Relaxed surfaces of AlPd5Te2 (I4/mmm)

Miller indices refer to the conventional cell with roughly a = 4.0 Å, c = 18.0 Å. A slab's termination, or an adsorbate's site, needn't be the most stable one. Unless it was free, the lattice is the bulk crystal's, which may come from another functional.

A (001) slab (AlPd5Te2), relaxed in RPBE:
8
Lattice="3.9627 0 0 0 3.9627 0 0 0 21.8892" pbc="T T F"
Te 0 0 7.136
Pd 1.981 0 8.945
Pd 0 1.981 8.945
Al 0 0 10.945
Pd 1.981 1.981 10.945
Pd 1.981 0 12.945
Pd 0 1.981 12.945
Te 0 0 14.753

A (001) slab with H added as an adsorbate (Al2HPd10Te4), relaxed in RPBE with the first 10 atoms held:
17
Lattice="3.9627 3.9627 0 -3.9627 3.9627 0 0 0 21.8892" pbc="T T F"
Te 0 0 5.886
Te 0 3.963 5.886
Pd 0 1.981 7.695
Pd -1.981 3.963 7.695
Pd 1.981 3.963 7.695
Pd 0 5.944 7.695
Al 0 0 9.695
Pd -1.981 1.981 9.695
Pd 1.981 1.981 9.695
Al 0 3.963 9.695
H -1.981 1.981 11.496
Pd 0.008 1.981 11.741
Pd -1.981 3.971 11.741
Pd 1.981 3.955 11.741
Pd -0.008 5.944 11.741
Te 0 0 13.585
Te 0 3.963 13.585

A (001) slab with H added as an adsorbate (Al2HPd10Te4), relaxed in RPBE with the first 10 atoms held:
17
Lattice="3.9627 3.9627 0 -3.9627 3.9627 0 0 0 21.8892" pbc="T T F"
Te 0 0 5.886
Te 0 3.963 5.886
Pd 0 1.981 7.695
Pd -1.981 3.963 7.695
Pd 1.981 3.963 7.695
Pd 0 5.944 7.695
Al 0 0 9.695
Pd -1.981 1.981 9.695
Pd 1.981 1.981 9.695
Al 0 3.963 9.695
Pd 0 5.944 11.55
Pd 0 1.981 11.701
Pd -1.981 3.963 11.787
Pd 1.981 3.963 11.787
H 0 1.981 13.364
Te 0 4.182 13.584
Te 0 7.706 13.584
